Relaxed structures: Ir2AuTe4

One point defect at a time was put into Ir2AuTe4: Te vacancy; Ir vacancy. The perfect cell has 56 atoms. Its lattice was held, and the atoms relaxed.

Ir2AuTe4 (Fd-3m), relaxed in r2SCAN (our DFT code):
{"group": "Fd-3m", "origin": 2, "cell": {"a": 11.25}, "sites": [["Au", "8a", 0.125, 0.125, 0.125], ["Ir", "16d", 0, 0, 0.5], ["Te", "32e", 0.0143, 0.0143, 0.7357]]}

Ir2AuTe4 (Fd-3m), relaxed in PBEsol (our DFT code):
{"group": "Fd-3m", "origin": 2, "cell": {"a": 11.171}, "sites": [["Au", "8a", 0.125, 0.125, 0.125], ["Ir", "16d", 0, 0, 0.5], ["Te", "32e", 0.0143, 0.0143, 0.7357]]}

Ir2AuTe4 (Fd-3m), relaxed in GAM (VASP):
{"group": "Fd-3m", "origin": 2, "cell": {"a": 11.47}, "sites": [["Au", "8a", 0.125, 0.125, 0.125], ["Ir", "16d", 0, 0, 0.5], ["Te", "32e", 0.0178, 0.0178, 0.7322]]}

A neutral Te vacancy in Ir2AuTe4 (Fd-3m), 56-atom cell, relaxed in r2SCAN (our DFT code):
{"group": "R3m", "cell": {"a": 15.91, "c": 19.486}, "sites": [["Au", "3a", 0, 0, 0.2732], ["Au", "3a", 0, 0, 0.5], ["Au", "9b", 0.0011, 0.5005, 0.5003], ["Au", "9b", 0.1675, 0.3351, 0.5835], ["Ir", "3a", 0, 0, 0.8735], ["Ir", "9b", 0.0851, 0.1703, 0.0373], ["Ir", "9b", 0.1669, 0.0835, 0.7083], ["Ir", "9b", 0.1675, 0.335, 0.2076], ["Ir", "18c", 0.083, 0.4162, 0.0414], ["Te", "3a", 0, 0, 0.6395], ["Te", "9b", 0.074, 0.1479, 0.7864], ["Te", "9b", 0.0945, 0.1889, 0.2962], ["Te", "9b", 0.1461, 0.0731, 0.9635], ["Te", "9b", 0.1668, 0.3336, 0.4442], ["Te", "9b", 0.167, 0.334, 0.973], ["Te", "9b", 0.1855, 0.0927, 0.4533], ["Te", "18c", 0.0191, 0.2568, 0.1196], ["Te", "18c", 0.0929, 0.4076, 0.296]]}

A neutral Te vacancy in Ir2AuTe4 (Fd-3m), 56-atom cell, relaxed in PBEsol (our DFT code):
{"group": "R3m", "cell": {"a": 15.798, "c": 19.349}, "sites": [["Au", "3a", 0, 0, 0.2739], ["Au", "3a", 0, 0, 0.4998], ["Au", "9b", 0.0006, 0.5003, 0.5003], ["Au", "9b", 0.1674, 0.3349, 0.5835], ["Ir", "3a", 0, 0, 0.873], ["Ir", "9b", 0.0844, 0.1687, 0.037], ["Ir", "9b", 0.1669, 0.0835, 0.7083], ["Ir", "9b", 0.1673, 0.3347, 0.2077], ["Ir", "18c", 0.0826, 0.4156, 0.0418], ["Te", "3a", 0, 0, 0.6393], ["Te", "9b", 0.0742, 0.1484, 0.7863], ["Te", "9b", 0.0946, 0.1891, 0.2967], ["Te", "9b", 0.1462, 0.0731, 0.9629], ["Te", "9b", 0.1668, 0.3337, 0.9729], ["Te", "9b", 0.1669, 0.3337, 0.4444], ["Te", "9b", 0.1857, 0.0929, 0.4533], ["Te", "18c", 0.0189, 0.2559, 0.1195], ["Te", "18c", 0.0928, 0.4076, 0.2959]]}

A neutral Te vacancy in Ir2AuTe4 (Fd-3m), 56-atom cell, relaxed in GAM (VASP):
{"group": "R3m", "cell": {"a": 16.221, "c": 19.866}, "sites": [["Au", "3a", 0, 0, 0.2729], ["Au", "3a", 0, 0, 0.5002], ["Au", "9b", 0.0012, 0.5006, 0.499], ["Au", "9b", 0.1681, 0.3361, 0.5837], ["Ir", "3a", 0, 0, 0.8738], ["Ir", "9b", 0.0864, 0.1727, 0.0374], ["Ir", "9b", 0.1671, 0.0836, 0.7085], ["Ir", "9b", 0.1673, 0.3345, 0.2074], ["Ir", "18c", 0.0001, 0.2497, 0.3745], ["Te", "3a", 0, 0, 0.6435], ["Te", "9b", 0.0714, 0.1428, 0.7855], ["Te", "9b", 0.0961, 0.1921, 0.297], ["Te", "9b", 0.1417, 0.0708, 0.9652], ["Te", "9b", 0.1668, 0.3335, 0.4407], ["Te", "9b", 0.1674, 0.3349, 0.9765], ["Te", "9b", 0.19, 0.095, 0.4524], ["Te", "18c", 0.024, 0.2598, 0.1182], ["Te", "18c", 0.0953, 0.4051, 0.2971]]}

A neutral Ir vacancy in Ir2AuTe4 (Fd-3m), 56-atom cell, relaxed in r2SCAN (our DFT code):
{"group": "R-3m", "cell": {"a": 15.91, "c": 19.486}, "sites": [["Au", "6c", 0, 0, 0.1304], ["Au", "18h", 0.0048, 0.5024, 0.8792], ["Ir", "9d", 0, 0.5, 0.5], ["Ir", "18f", 0, 0.2483, 0], ["Ir", "18h", 0.0831, 0.1663, 0.6606], ["Te", "6c", 0, 0, 0.2702], ["Te", "18h", 0.0027, 0.5014, 0.7383], ["Te", "18h", 0.0757, 0.1514, 0.4171], ["Te", "18h", 0.0923, 0.1846, 0.9206], ["Te", "36i", 0.0214, 0.2592, 0.7428]]}

A neutral Ir vacancy in Ir2AuTe4 (Fd-3m), 56-atom cell, relaxed in PBEsol (our DFT code):
{"group": "R-3m", "cell": {"a": 15.798, "c": 19.349}, "sites": [["Au", "6c", 0, 0, 0.1318], ["Au", "18h", 0.0051, 0.5026, 0.8795], ["Ir", "9d", 0, 0.5, 0.5], ["Ir", "18f", 0, 0.2478, 0], ["Ir", "18h", 0.0831, 0.1663, 0.6592], ["Te", "6c", 0, 0, 0.2717], ["Te", "18h", 0.0032, 0.5016, 0.7388], ["Te", "18h", 0.075, 0.15, 0.4203], ["Te", "18h", 0.0921, 0.1843, 0.9201], ["Te", "36i", 0.0215, 0.2587, 0.7421]]}

A neutral Ir vacancy in Ir2AuTe4 (Fd-3m), 56-atom cell, relaxed in GAM (VASP):
{"group": "R-3m", "cell": {"a": 16.221, "c": 19.866}, "sites": [["Au", "6c", 0, 0, 0.1288], ["Au", "18h", 0.0028, 0.5014, 0.88], ["Ir", "9d", 0, 0.5, 0.5], ["Ir", "18f", 0, 0.2487, 0], ["Ir", "18h", 0.0833, 0.1665, 0.662], ["Te", "6c", 0, 0, 0.2723], ["Te", "18h", 0.0021, 0.501, 0.7345], ["Te", "18h", 0.0744, 0.1488, 0.4134], ["Te", "18h", 0.0948, 0.1896, 0.9221], ["Te", "36i", 0.0263, 0.262, 0.7421]]}
